Relaxed crystal structures

CuAcOS (P4/nmm), relaxed in r2SCAN:
{"group": "P4/nmm", "origin": 2, "cell": {"a": 4.085, "c": 8.706}, "sites": [["Ac", "2c", 0.25, 0.25, 0.3462], ["Cu", "2a", 0.75, 0.25, 0], ["O", "2b", 0.75, 0.25, 0.5], ["S", "2c", 0.25, 0.25, 0.8507]]}

YCuOS (P4/nmm), relaxed in r2SCAN:
{"group": "P4/nmm", "origin": 2, "cell": {"a": 3.809, "c": 8.35}, "sites": [["Y", "2c", 0.25, 0.25, 0.3636], ["Cu", "2a", 0.75, 0.25, 0], ["O", "2b", 0.75, 0.25, 0.5], ["S", "2c", 0.25, 0.25, 0.8262]]}

LaCuO2 (P4/nmm), relaxed in r2SCAN:
{"group": "P4/nmm", "origin": 2, "cell": {"a": 3.836, "c": 7.636}, "sites": [["La", "2c", 0.25, 0.25, 0.3271], ["Cu", "2a", 0.75, 0.25, 0], ["O", "2b", 0.75, 0.25, 0.5], ["O", "2c", 0.25, 0.25, 0.8689]]}
